Relaxed point defects in Y12Sn5S28 (P1)

Each is one defect in a periodic cell, named by the atoms that it adds and removes. Nearby atoms may have rearranged, and its site needn't be the most stable one. Unless it was free, the lattice is the bulk crystal's, which may come from another functional.

One S vacancy (S55Sn10Y24, charge +2), relaxed in r2SCAN+rVV10:
89
Lattice="4.855 -10.3843 -0.0147 4.8485 -3.1313 -9.9183 14.5452 10.3741 0.0226" pbc="T T T"
S 9.16 -10.523 -9.572
Y 9.676 -7.741 -9.613
S 13.855 -0.323 -9.618
Y 14.487 2.691 -9.544
S 10.281 -0.048 -9.354
S 19.985 0.074 -9.375
Y 19.803 2.938 -9.412
Y 14.974 -7.464 -9.26
S 7.097 -5.081 -9.348
S 17.051 -5.105 -9.267
S 21.788 -3.032 -9.311
S 12.341 -8.527 -9.157
S 17.11 1.868 -9.102
Sn 21.926 0.154 -7.984
Sn 12.227 0.137 -7.942
S 7.543 -7.85 -7.661
S 9.466 -2.825 -7.701
Y 7.723 -0.548 -7.646
S 12.384 2.49 -7.596
S 19.007 -2.652 -7.501
S 15.166 -2.537 -7.534
Y 17.245 -0.505 -7.544
S 10.376 -6.042 -7.391
S 5.617 -2.431 -7.386
S 15.213 4.369 -7.33
S 18.814 4.495 -7.27
S 13.946 -5.858 -7.187
Sn 7.4 -4.038 -7.205
Sn 17.034 -3.994 -7.141
Sn 12.216 -7.656 -6.832
Sn 17.061 2.764 -6.771
Y 16.864 6.568 -6.735
S 10.473 -9.471 -6.364
Y 11.913 -4.048 -6.292
S 15.198 0.952 -6.306
S 9.345 1.196 -6.226
S 18.973 1.162 -6.17
S 12.209 -1.245 -5.995
S 21.925 -1.136 -5.988
S 7.414 -5.307 -5.206
S 12.158 5.046 -5.174
Y 9.337 -7.295 -5.095
Y 14.257 3.225 -4.97
Y 5.076 -6.796 -4.765
S 7.564 -1.64 -4.68
S 17.121 -1.629 -4.692
Y 9.898 3.523 -4.672
S 4.283 -3.788 -4.622
S 13.954 -3.698 -4.471
Y 4.958 -1.052 -4.481
S 15.124 6.826 -4.505
S 12.009 -6.611 -4.44
S 7.129 -8.608 -4.274
Y 14.579 -0.907 -4.348
S 16.912 3.646 -4.328
S 10.284 -3.463 -4.242
Y 19.661 -0.707 -4.206
Y 10.007 -0.606 -4.249
S 12.023 1.816 -4.21
Sn 17.011 6.881 -3.046
Y 7.652 -3.702 -2.865
Y 12.358 6.691 -2.89
Sn 12.248 -3.315 -2.807
S 2.651 -1.12 -2.698
S 5.342 0.935 -2.657
S 15.017 1.037 -2.605
S 9.276 -6.095 -2.47
S 12.209 -0.949 -2.495
S 9.131 1.186 -2.508
S 18.909 1.161 -2.496
S 14.074 4.43 -2.401
S 5.733 -5.776 -2.269
S 10.506 4.563 -2.187
Sn 7.382 -7.527 -2.135
Sn 12.263 2.916 -2.064
Y 7.029 2.772 -1.778
Y 16.867 2.658 -1.652
S 15.151 -2.616 -1.427
S 5.637 -2.589 -1.347
S 14.123 7.911 -1.322
S 17.079 5.435 -1.174
S 12.178 -4.939 -1.101
S 9.202 -2.474 -1.049
Y 4.327 -0.466 -0.596
Y 10.206 -0.117 -0.354
Y 14.445 -0.305 -0.319
Y 19.468 -0.064 -0.17
S 2.419 1.468 -0.219
S 12.328 1.522 -0.164

One S vacancy (S55Sn10Y24, charge -2), loosely relaxed in r2SCAN+rVV10:
89
Lattice="4.855 -10.3843 -0.0147 4.8485 -3.1313 -9.9183 14.5452 10.3741 0.0226" pbc="T T T"
S 9.121 -10.39 -9.688
Y 9.735 -7.623 -9.612
Y 14.501 2.684 -9.57
S 13.993 -0.105 -9.484
Y 14.936 -7.413 -9.41
S 16.962 -5.059 -9.351
S 7.133 -5.007 -9.37
S 12.061 -3.009 -9.41
S 10.263 0.089 -9.378
S 20.071 0.135 -9.406
Y 19.789 2.967 -9.391
S 12.286 -8.51 -9.261
S 21.779 -3.004 -9.336
S 17.155 1.854 -9.091
Sn 7.479 -10.148 -7.969
S 7.49 -7.756 -7.871
Sn 12.167 0.2 -7.935
S 9.276 -2.597 -7.591
Y 17.329 -0.531 -7.57
S 12.368 2.561 -7.628
S 10.235 -5.867 -7.456
S 19.003 -2.738 -7.543
Y 7.518 -0.427 -7.527
S 14.093 -5.739 -7.366
S 5.499 -2.479 -7.389
S 15.247 -2.403 -7.38
S 15.247 4.346 -7.3
S 18.792 4.485 -7.269
Sn 16.985 -4.054 -7.182
Sn 7.37 -4.007 -7.195
Y 12.008 -3.82 -6.852
Sn 12.2 -7.554 -6.843
Sn 17.076 2.709 -6.733
Y 16.842 6.578 -6.65
S 10.128 -9.557 -6.34
S 15.263 0.943 -6.265
S 9.424 1.026 -6.152
S 19.024 1.161 -6.153
S 12.262 -1.171 -5.992
S 21.821 -1.15 -6.003
S 7.413 -5.352 -5.242
S 12.196 5.026 -5.188
Y 9.571 -7.205 -4.951
Y 14.265 3.196 -4.961
Y 5.079 -6.747 -4.768
Y 9.86 3.502 -4.772
S 4.175 -3.811 -4.561
S 13.978 -3.813 -4.646
S 7.455 -1.604 -4.643
S 17.215 -1.628 -4.644
S 10.295 -3.56 -4.54
Y 4.806 -1.066 -4.395
Y 14.613 -1.076 -4.399
S 15.21 6.808 -4.369
S 7.181 -8.495 -4.262
S 16.917 3.584 -4.255
Y 10.02 -0.724 -4.199
S 12.043 1.818 -4.213
S 12.112 -6.638 -4.065
Y 19.771 -0.787 -4.126
Sn 12.183 -3.568 -3.067
Y 7.548 -3.699 -2.95
Y 12.474 6.649 -2.93
S 5.316 1.022 -2.659
S 2.649 -1.163 -2.611
S 12.374 -1.188 -2.637
S 14.997 0.935 -2.626
Sn 17.048 6.68 -2.605
S 9.269 1.148 -2.452
S 18.922 1.113 -2.478
S 9.197 -5.975 -2.411
S 14.122 4.353 -2.365
S 5.618 -5.776 -2.282
S 10.561 4.572 -2.243
Sn 7.354 -7.465 -2.081
Sn 12.235 2.862 -2.049
Y 16.827 2.502 -1.653
Y 7.174 2.624 -1.597
S 5.525 -2.605 -1.461
S 15.299 -2.659 -1.429
S 9.295 -2.478 -1.338
S 14.144 7.892 -1.271
S 12.218 -4.93 -1.121
Y 14.386 -0.406 -0.372
Y 4.624 -0.312 -0.44
Y 0.116 -0.058 -0.163
Y 9.804 -0.093 -0.16
S 12.223 1.418 -0.18
S 2.463 1.489 -0.184

One S vacancy (S55Sn10Y24, charge +1, atomic moments summing to 0.7 μB), relaxed in r2SCAN+rVV10:
89
Lattice="4.855 -10.3843 -0.0147 4.8485 -3.1313 -9.9183 14.5452 10.3741 0.0226" pbc="T T T"
S 9.164 -10.531 -9.573
Y 9.688 -7.735 -9.601
S 13.85 -0.288 -9.599
Y 14.478 2.678 -9.544
S 10.282 -0.038 -9.379
S 20.007 0.059 -9.374
Y 19.804 2.92 -9.417
S 7.092 -5.081 -9.349
S 17.071 -5.093 -9.275
S 21.796 -3.051 -9.303
S 12.334 -8.546 -9.247
Y 14.947 -7.455 -9.241
S 17.11 1.859 -9.099
Sn 21.946 0.152 -7.969
Sn 12.19 0.147 -7.927
S 7.526 -7.85 -7.667
S 9.456 -2.773 -7.691
Y 7.681 -0.515 -7.638
S 12.39 2.501 -7.591
S 18.998 -2.661 -7.488
S 15.188 -2.502 -7.542
Y 17.245 -0.512 -7.541
S 10.305 -5.98 -7.423
S 5.618 -2.462 -7.389
S 15.217 4.363 -7.325
S 18.809 4.482 -7.275
S 14.013 -5.786 -7.213
Sn 7.431 -4.041 -7.206
Sn 17.013 -4.006 -7.142
Sn 12.21 -7.635 -6.879
Sn 17.06 2.755 -6.765
Y 16.863 6.559 -6.731
S 10.375 -9.532 -6.359
Y 11.917 -4.085 -6.275
S 15.206 0.957 -6.291
S 9.42 1.122 -6.25
S 18.976 1.154 -6.168
S 12.248 -1.269 -6.001
S 21.894 -1.159 -5.987
S 7.421 -5.314 -5.207
S 12.155 5.044 -5.167
Y 9.38 -7.295 -5.108
Y 14.259 3.233 -4.96
Y 5.097 -6.806 -4.783
S 7.55 -1.647 -4.662
S 17.121 -1.623 -4.676
Y 9.873 3.496 -4.722
S 4.281 -3.789 -4.632
S 13.97 -3.681 -4.459
Y 4.944 -1.036 -4.482
S 15.125 6.815 -4.492
S 12.015 -6.528 -4.369
S 7.149 -8.607 -4.27
Y 14.575 -0.905 -4.334
Y 10.013 -0.608 -4.276
S 16.925 3.641 -4.324
S 10.273 -3.447 -4.242
Y 19.663 -0.715 -4.207
S 12.034 1.819 -4.212
Sn 17.025 6.877 -3.044
Y 7.645 -3.708 -2.86
Y 12.347 6.688 -2.887
Sn 12.241 -3.32 -2.815
S 2.642 -1.124 -2.69
S 5.357 0.926 -2.627
S 15.027 1.043 -2.597
S 9.274 -6.097 -2.485
S 12.213 -0.949 -2.497
S 18.908 1.141 -2.493
S 9.147 1.183 -2.505
S 14.063 4.434 -2.388
S 5.706 -5.793 -2.293
S 10.487 4.561 -2.208
Sn 7.382 -7.516 -2.128
Sn 12.243 2.92 -2.069
Y 7.043 2.803 -1.794
Y 16.886 2.658 -1.65
S 5.621 -2.601 -1.356
S 15.161 -2.612 -1.412
S 14.116 7.898 -1.313
S 17.084 5.432 -1.172
S 12.162 -4.911 -1.078
S 9.19 -2.47 -1.043
Y 4.338 -0.466 -0.579
Y 10.212 -0.122 -0.364
Y 14.45 -0.297 -0.309
S 2.42 1.464 -0.22
S 12.333 1.529 -0.167
Y 14.626 10.307 -0.148

One Y vacancy (S56Sn10Y23, charge -3), relaxed in r2SCAN+rVV10:
89
Lattice="4.855 -10.3843 -0.0147 4.8485 -3.1313 -9.9183 14.5452 10.3741 0.0226" pbc="T T T"
Y 9.663 -7.744 -9.628
S 9.182 -10.531 -9.548
S 14.014 -0.109 -9.513
S 20.032 0.028 -9.518
Y 14.532 2.709 -9.525
Y 14.971 -7.441 -9.4
Y 19.808 2.93 -9.363
S 16.892 -5.06 -9.325
S 7.242 -5.048 -9.29
S 21.808 -3.06 -9.342
S 12.101 -3.034 -9.329
S 10.291 0.075 -9.345
S 12.325 -8.497 -9.092
S 17.139 1.899 -9.035
Sn 21.891 0.161 -8.029
Sn 12.235 0.18 -7.941
S 7.527 -7.86 -7.718
Y 7.566 -0.524 -7.636
Y 17.148 -0.476 -7.588
S 12.36 2.552 -7.632
S 9.293 -2.691 -7.531
S 18.963 -2.658 -7.549
S 15.149 -2.519 -7.399
S 5.54 -2.443 -7.398
S 18.87 4.603 -7.391
S 10.389 -5.998 -7.341
S 15.285 4.338 -7.333
S 13.976 -5.91 -7.228
Sn 17.021 -4.017 -7.173
Sn 7.311 -4.06 -7.094
Sn 12.193 -7.64 -6.755
Y 12.036 -3.803 -6.763
Y 16.933 6.517 -6.755
Sn 17.353 2.841 -6.617
S 10.4 -9.398 -6.321
S 18.999 1.01 -6.31
S 15.213 0.933 -6.242
S 21.887 -1.178 -6.068
S 9.283 1.136 -6.139
S 12.179 -1.132 -5.958
S 7.217 -5.412 -5.193
S 12.196 5.051 -5.189
Y 9.311 -7.126 -4.987
Y 14.313 3.203 -5.022
Y 9.906 3.529 -4.685
S 13.95 -3.762 -4.587
S 4.284 -3.613 -4.638
S 7.418 -1.616 -4.622
S 17.166 -1.614 -4.617
S 10.295 -3.572 -4.495
S 15.155 6.871 -4.49
Y 14.592 -0.96 -4.366
Y 4.777 -0.88 -4.393
S 7.329 -8.801 -4.334
S 12.053 -6.764 -4.308
Y 19.749 -0.656 -4.255
S 16.908 3.685 -4.348
Y 9.919 -0.741 -4.187
S 12.038 1.821 -4.225
Sn 12.163 -3.446 -3.004
Sn 17.072 6.926 -3.033
Y 7.458 -3.808 -2.944
Y 12.418 6.688 -2.885
S 2.602 -1.105 -2.573
S 12.304 -1.085 -2.61
S 15.07 1.012 -2.597
S 5.442 0.913 -2.547
S 9.228 1.173 -2.478
S 9.075 -6.134 -2.409
S 19.046 1.101 -2.417
S 14.075 4.394 -2.433
Sn 7.061 -7.618 -2.268
S 5.58 -5.763 -2.22
S 10.544 4.568 -2.203
Sn 12.27 2.876 -2.069
Y 17.002 2.673 -1.746
Y 7.128 2.625 -1.623
S 5.539 -2.644 -1.369
S 15.216 -2.624 -1.409
S 9.27 -2.533 -1.325
S 14.145 7.849 -1.28
S 12.218 -4.961 -1.176
S 17.034 5.442 -1.182
Y 4.657 -0.362 -0.36
Y 14.438 -0.304 -0.353
Y 9.815 -0.116 -0.201
S 12.189 1.424 -0.204
S 2.515 1.461 -0.248
Y 0.174 -0.152 -0.129

One Y vacancy (S56Sn10Y23, charge -2, atomic moments summing to 0.7 μB), relaxed in r2SCAN+rVV10:
89
Lattice="4.855 -10.3843 -0.0147 4.8485 -3.1313 -9.9183 14.5452 10.3741 0.0226" pbc="T T T"
S 9.188 -10.517 -9.551
Y 9.66 -7.728 -9.633
S 13.987 -0.111 -9.526
S 20.029 0.029 -9.509
Y 14.536 2.707 -9.519
Y 14.978 -7.433 -9.385
S 12.068 -3.032 -9.373
S 21.799 -3.041 -9.356
Y 19.791 2.926 -9.38
S 7.24 -5.053 -9.291
S 16.89 -5.056 -9.326
S 10.272 0.072 -9.33
S 12.323 -8.49 -9.104
S 17.145 1.89 -9.019
Sn 21.893 0.162 -8.03
Sn 12.228 0.188 -7.937
S 7.525 -7.857 -7.715
Y 7.588 -0.514 -7.635
Y 17.174 -0.48 -7.557
S 12.358 2.555 -7.628
S 9.289 -2.707 -7.529
S 18.962 -2.669 -7.548
S 10.403 -5.987 -7.374
S 15.141 -2.517 -7.399
S 5.554 -2.435 -7.377
S 18.861 4.612 -7.421
S 15.281 4.327 -7.321
S 13.972 -5.9 -7.227
Sn 17.012 -4.024 -7.172
Sn 7.309 -4.075 -7.088
Sn 12.204 -7.639 -6.767
Y 12.047 -3.787 -6.78
Y 16.902 6.513 -6.773
Sn 17.351 2.842 -6.609
S 10.404 -9.399 -6.312
S 19.033 1.031 -6.272
S 15.222 0.937 -6.243
S 21.881 -1.175 -6.066
S 9.287 1.145 -6.138
S 12.181 -1.129 -5.959
S 7.214 -5.428 -5.178
S 12.198 5.05 -5.183
Y 9.359 -7.077 -5.024
Y 14.313 3.193 -5.002
S 4.255 -3.688 -4.671
Y 9.908 3.543 -4.68
S 13.948 -3.759 -4.587
S 7.448 -1.626 -4.618
S 17.163 -1.608 -4.625
S 10.292 -3.574 -4.494
Y 4.816 -1.013 -4.47
S 15.137 6.862 -4.497
Y 14.589 -0.955 -4.365
S 7.407 -8.809 -4.266
S 12.048 -6.759 -4.313
S 16.908 3.67 -4.333
Y 9.949 -0.719 -4.179
Y 19.73 -0.683 -4.24
S 12.021 1.82 -4.202
Sn 17.056 6.901 -3.056
Sn 12.164 -3.443 -3.003
Y 7.53 -3.811 -2.939
Y 12.408 6.691 -2.886
S 2.645 -1.117 -2.605
S 12.303 -1.082 -2.603
S 5.373 0.892 -2.623
S 15.06 1.023 -2.603
S 9.154 1.172 -2.486
S 9.106 -6.19 -2.397
S 19.092 1.131 -2.412
S 14.073 4.407 -2.417
Sn 7.032 -7.591 -2.206
S 5.604 -5.71 -2.225
S 10.538 4.573 -2.193
Sn 12.269 2.89 -2.051
Y 16.992 2.665 -1.737
Y 7.092 2.667 -1.615
S 5.55 -2.628 -1.43
S 15.218 -2.619 -1.404
S 9.284 -2.525 -1.317
S 14.157 7.871 -1.303
S 12.217 -4.954 -1.171
S 17.036 5.446 -1.183
Y 14.422 -0.3 -0.359
Y 4.626 -0.409 -0.337
Y 9.807 -0.1 -0.2
S 2.519 1.444 -0.236
S 12.177 1.435 -0.192
Y 0.149 -0.152 -0.109

One Sn vacancy (S56Sn9Y24, charge -4), relaxed in r2SCAN+rVV10:
89
Lattice="4.855 -10.3843 -0.0147 4.8485 -3.1313 -9.9183 14.5452 10.3741 0.0226" pbc="T T T"
S 9.137 -10.48 -9.571
Y 9.606 -7.703 -9.59
S 13.984 -0.135 -9.541
Y 14.998 -7.415 -9.388
S 7.353 -5.072 -9.377
S 20.003 0.03 -9.438
Y 14.639 2.709 -9.438
S 16.786 -4.963 -9.254
S 12.074 -3.061 -9.345
S 10.31 0.073 -9.302
S 17.167 1.927 -9.303
Y 19.683 2.883 -9.252
S 21.806 -3.063 -9.246
S 12.309 -8.504 -9.116
Sn 21.88 0.119 -7.977
Sn 12.295 0.217 -7.891
S 7.532 -7.883 -7.623
Y 7.699 -0.536 -7.64
Y 17.172 -0.178 -7.65
S 12.33 2.586 -7.628
S 9.277 -2.782 -7.527
S 18.906 -2.456 -7.478
S 15.089 4.579 -7.508
S 15.139 -2.411 -7.353
S 5.604 -2.339 -7.379
S 19.07 4.737 -7.385
S 10.38 -6.05 -7.298
S 13.95 -5.914 -7.236
Sn 7.204 -4.119 -7.199
Sn 17.031 -3.882 -7.105
Sn 12.216 -7.663 -6.75
Y 12.005 -3.807 -6.759
Y 16.916 6.364 -6.734
S 10.44 -9.463 -6.306
S 15.093 0.927 -6.3
S 19.025 1.104 -6.217
S 9.298 1.134 -6.124
S 12.116 -1.167 -5.968
S 21.963 -1.227 -6.018
S 7.37 -5.359 -5.181
Y 14.431 3.292 -5.229
S 12.211 5.086 -5.183
Y 9.399 -7.25 -4.952
Y 4.934 -6.88 -5.035
Y 9.979 3.524 -4.719
S 4.3 -3.78 -4.584
S 13.942 -3.752 -4.617
S 7.498 -1.642 -4.575
S 17.135 -1.653 -4.486
S 15.146 6.838 -4.509
S 10.317 -3.576 -4.439
Y 4.897 -1.045 -4.417
Y 14.577 -0.913 -4.411
S 7.129 -8.595 -4.29
S 12.083 -6.774 -4.302
Y 19.686 -0.674 -4.319
S 12.107 1.827 -4.261
S 16.946 3.682 -4.31
Y 9.995 -0.73 -4.127
Sn 12.228 -3.446 -2.972
Sn 17.009 6.871 -3.019
Y 7.564 -3.754 -2.887
Y 12.388 6.63 -2.782
S 2.657 -1.13 -2.661
S 5.329 0.981 -2.651
S 12.319 -1.087 -2.587
S 15.068 0.901 -2.475
S 9.201 1.155 -2.466
S 14.141 4.336 -2.523
S 9.163 -6.093 -2.38
S 18.941 1.056 -2.409
S 5.606 -5.827 -2.311
S 10.521 4.492 -2.257
Sn 7.231 -7.564 -2.122
Sn 12.324 2.87 -2.086
Y 16.877 2.712 -1.775
Y 7.129 2.638 -1.628
S 5.574 -2.651 -1.394
S 15.165 -2.673 -1.391
S 9.292 -2.488 -1.281
S 14.18 7.82 -1.243
S 12.257 -4.956 -1.139
S 17.005 5.47 -1.106
Y 4.678 -0.361 -0.386
Y 14.425 -0.396 -0.211
S 2.488 1.402 -0.216
S 12.218 1.455 -0.19
Y 9.836 -0.028 -0.127
Y 14.628 10.191 -0.088

One Sn vacancy (S56Sn9Y24, charge -3, atomic moments summing to 0.7 μB), relaxed in r2SCAN+rVV10:
89
Lattice="4.855 -10.3843 -0.0147 4.8485 -3.1313 -9.9183 14.5452 10.3741 0.0226" pbc="T T T"
S 9.118 -10.493 -9.581
Y 9.621 -7.699 -9.601
S 13.986 -0.135 -9.541
Y 14.609 2.695 -9.47
Y 14.996 -7.415 -9.386
S 7.343 -5.074 -9.374
S 12.076 -3.055 -9.351
S 19.978 0.013 -9.4
S 16.803 -4.965 -9.256
S 21.798 -3.078 -9.27
S 10.305 0.077 -9.305
S 17.173 1.967 -9.224
Y 19.724 2.902 -9.241
S 12.308 -8.503 -9.122
Sn 21.882 0.12 -7.968
Sn 12.287 0.215 -7.897
S 7.526 -7.885 -7.633
Y 7.694 -0.532 -7.638
Y 17.172 -0.215 -7.61
S 12.34 2.586 -7.631
S 9.279 -2.777 -7.532
S 18.924 -2.492 -7.458
S 15.125 4.55 -7.534
S 15.153 -2.405 -7.353
S 5.598 -2.343 -7.381
S 19.047 4.73 -7.385
S 10.377 -6.051 -7.307
S 13.953 -5.911 -7.232
Sn 7.214 -4.109 -7.197
Sn 17.026 -3.895 -7.104
Sn 12.215 -7.66 -6.756
Y 11.998 -3.81 -6.761
Y 16.915 6.372 -6.733
S 10.437 -9.461 -6.307
S 15.102 0.925 -6.293
S 19.008 1.12 -6.204
S 9.3 1.142 -6.125
S 12.115 -1.165 -5.971
S 21.962 -1.23 -6.016
S 7.371 -5.356 -5.186
Y 14.417 3.283 -5.237
S 12.208 5.077 -5.184
Y 4.945 -6.86 -5.017
Y 9.405 -7.244 -4.949
Y 9.964 3.525 -4.705
S 4.275 -3.794 -4.595
S 13.944 -3.754 -4.616
S 7.498 -1.642 -4.586
S 17.144 -1.627 -4.499
S 15.135 6.811 -4.494
S 10.31 -3.574 -4.443
Y 4.905 -1.046 -4.414
Y 14.562 -0.924 -4.416
S 7.129 -8.591 -4.294
S 12.081 -6.77 -4.303
Y 19.698 -0.671 -4.312
S 12.119 1.833 -4.269
S 16.933 3.639 -4.319
Y 9.988 -0.728 -4.131
Sn 12.219 -3.443 -2.981
Sn 17.006 6.878 -3.01
Y 7.575 -3.753 -2.891
Y 12.404 6.64 -2.808
S 2.639 -1.126 -2.663
S 5.322 0.981 -2.656
S 12.317 -1.083 -2.586
S 15.073 0.89 -2.478
S 9.214 1.18 -2.477
S 14.155 4.327 -2.478
S 9.17 -6.09 -2.379
S 18.932 1.067 -2.421
S 5.611 -5.826 -2.314
S 10.564 4.512 -2.235
Sn 7.242 -7.561 -2.126
Sn 12.333 2.849 -2.091
Y 16.862 2.707 -1.759
Y 7.12 2.636 -1.627
S 15.181 -2.67 -1.405
S 5.563 -2.645 -1.417
S 9.293 -2.478 -1.279
S 14.169 7.829 -1.237
S 12.25 -4.955 -1.149
S 17.015 5.466 -1.109
Y 4.68 -0.359 -0.386
Y 14.403 -0.411 -0.217
S 2.489 1.408 -0.219
S 12.216 1.466 -0.178
Y 9.83 -0.021 -0.139
Y 14.643 10.212 -0.094

One interstitial S atom (S57Sn10Y24, charge -2), loosely relaxed in r2SCAN+rVV10:
91
Lattice="4.855 -10.3843 -0.0147 4.8485 -3.1313 -9.9183 14.5452 10.3741 0.0226" pbc="T T T"
Y 14.558 -7.412 -9.913
Y 14.466 2.854 -9.59
S 9.12 -10.483 -9.519
S 17.386 -5.131 -9.494
S 11.999 -2.842 -9.471
Y 9.57 -7.666 -9.423
S 14.035 -0.038 -9.379
S 19.96 -0.043 -9.382
Y 19.767 2.886 -9.407
S 7.167 -5.022 -9.302
S 21.889 -3.084 -9.328
S 10.269 0.215 -9.268
S 12.171 -8.522 -9.118
S 17.132 1.842 -9.088
S 13.621 -5.266 -8.369
Sn 21.867 0.152 -7.951
Sn 12.194 0.295 -7.84
S 7.37 -7.858 -7.659
Y 17.379 -0.647 -7.606
S 15.193 -6.397 -7.471
S 19.1 -2.803 -7.494
S 9.247 -2.595 -7.547
S 15.414 -2.59 -7.422
S 5.451 -2.463 -7.415
Y 7.536 -0.408 -7.444
S 10.192 -5.895 -7.345
S 12.743 2.546 -7.332
S 15.339 4.358 -7.26
Sn 17.134 -4.306 -7.247
Sn 7.306 -3.981 -7.157
S 18.846 4.42 -7.202
Y 11.864 -3.697 -6.9
Sn 12.312 -7.414 -6.788
Sn 17.081 2.656 -6.735
Y 16.981 6.57 -6.719
S 10.371 -9.225 -6.242
S 15.42 0.79 -6.19
S 19.049 1.051 -6.151
S 21.907 -1.127 -5.95
S 9.359 0.938 -6.024
S 12.276 -1.155 -5.947
S 7.295 -5.337 -5.217
S 12.324 4.986 -5.087
S 13.959 -3.993 -4.877
Y 14.286 3.025 -4.936
Y 5.117 -6.984 -4.764
Y 9.569 -6.916 -4.829
S 7.373 -1.567 -4.707
Y 9.852 3.366 -4.671
S 10.282 -3.735 -4.61
S 17.265 -1.735 -4.633
S 4.38 -3.601 -4.526
Y 4.843 -0.727 -4.388
S 15.283 6.806 -4.422
Y 14.68 -1.183 -4.306
S 16.98 3.624 -4.303
S 7.348 -8.49 -4.217
Y 19.697 -0.786 -4.166
Y 10.002 -0.833 -4.089
S 12.044 1.725 -4.132
S 12.084 -6.706 -3.903
Sn 12.235 -3.8 -3.202
Y 7.216 -3.635 -3.016
Sn 2.593 -3.381 -2.941
Y 12.537 6.597 -2.883
S 12.396 -1.393 -2.724
S 15.086 0.972 -2.677
S 2.635 -1.008 -2.562
S 5.299 1.124 -2.511
S 18.981 1.168 -2.51
S 9.288 1.184 -2.443
S 5.522 -5.859 -2.281
S 9.018 -5.78 -2.307
S 14.131 4.289 -2.314
S 10.564 4.59 -2.202
Sn 7.302 -7.457 -2.034
Sn 12.211 2.847 -2.017
S 9.212 -2.302 -1.736
Y 16.883 2.652 -1.679
S 15.338 -2.593 -1.599
Y 7.248 2.596 -1.416
S 5.465 -2.628 -1.262
S 14.197 7.896 -1.275
S 12.164 -4.943 -1.085
S 17.058 5.434 -1.13
Y 4.594 -0.298 -0.363
Y 14.536 -0.308 -0.38
Y 0.191 -0.06 -0.197
S 12.221 1.327 -0.21
Y 9.776 -0.102 -0.146
S 2.489 1.538 -0.118

One interstitial S atom (S57Sn10Y24, charge -1, atomic moments summing to 0.7 μB), relaxed in r2SCAN+rVV10:
91
Lattice="4.855 -10.3843 -0.0147 4.8485 -3.1313 -9.9183 14.5452 10.3741 0.0226" pbc="T T T"
Y 14.802 -7.323 -9.794
Y 14.595 2.646 -9.59
S 9.124 -10.505 -9.534
Y 9.657 -7.685 -9.494
S 11.965 -2.843 -9.497
S 14.031 -0.147 -9.458
S 16.91 -5.057 -9.418
S 21.79 -3.072 -9.358
Y 19.859 2.956 -9.361
S 7.161 -5.02 -9.299
S 19.974 0.039 -9.319
S 10.279 0.218 -9.3
S 12.278 -8.495 -9.119
S 17.227 1.848 -9.087
S 13.482 -5.128 -8.387
Sn 21.917 0.186 -7.926
Sn 12.222 0.263 -7.906
S 7.488 -7.825 -7.643
S 19.052 -2.857 -7.562
S 9.241 -2.652 -7.578
Y 17.459 -0.584 -7.591
Y 7.559 -0.461 -7.505
S 12.675 2.553 -7.527
S 5.449 -2.453 -7.383
S 14.713 -6.383 -7.265
S 10.314 -5.989 -7.273
S 15.36 -2.412 -7.331
S 15.327 4.352 -7.347
Sn 17.023 -4.162 -7.183
S 18.858 4.469 -7.199
Sn 7.278 -4.001 -7.138
Y 11.8 -3.655 -6.872
Sn 12.279 -7.628 -6.705
Sn 17.122 2.696 -6.738
Y 16.932 6.569 -6.748
S 10.347 -9.37 -6.269
S 15.414 0.847 -6.263
S 19.078 1.121 -6.112
S 12.236 -1.109 -5.958
S 21.885 -1.136 -5.952
S 9.338 0.982 -6.029
S 7.342 -5.341 -5.188
Y 14.265 3.079 -5.066
S 12.254 4.985 -5.124
Y 9.502 -7.084 -4.844
S 13.944 -3.95 -4.828
Y 5.079 -6.873 -4.689
S 7.426 -1.611 -4.711
S 4.323 -3.715 -4.56
S 17.284 -1.699 -4.615
S 10.29 -3.658 -4.546
Y 9.898 3.354 -4.487
Y 14.688 -1.157 -4.426
Y 4.868 -0.898 -4.404
S 15.228 6.826 -4.443
S 16.925 3.617 -4.322
S 7.241 -8.496 -4.17
S 12.083 1.711 -4.18
S 12.085 -6.764 -4.084
Y 10.006 -0.808 -4.059
Y 19.719 -0.724 -4.113
Sn 12.255 -3.645 -3.156
Y 7.397 -3.646 -2.964
Y 12.56 6.603 -2.883
Sn 17.091 6.945 -2.946
S 12.465 -1.279 -2.693
S 2.67 -1.06 -2.581
S 15.063 0.897 -2.643
S 5.275 1.085 -2.61
S 9.296 1.228 -2.465
S 18.924 1.196 -2.476
S 14.209 4.274 -2.408
S 9.143 -5.838 -2.298
S 5.613 -5.793 -2.215
S 10.687 4.544 -2.154
Sn 12.364 2.791 -2.052
Sn 7.358 -7.427 -2
S 9.3 -2.262 -1.678
Y 16.796 2.62 -1.643
S 15.32 -2.707 -1.513
Y 7.178 2.571 -1.501
S 5.527 -2.611 -1.318
S 14.213 7.912 -1.28
S 12.267 -4.971 -1.169
S 17.092 5.418 -1.133
Y 14.406 -0.463 -0.419
Y 4.581 -0.317 -0.416
Y 4.964 -10.414 -0.182
S 12.255 1.365 -0.187
Y 9.801 -0.007 -0.086
S 2.469 1.498 -0.139
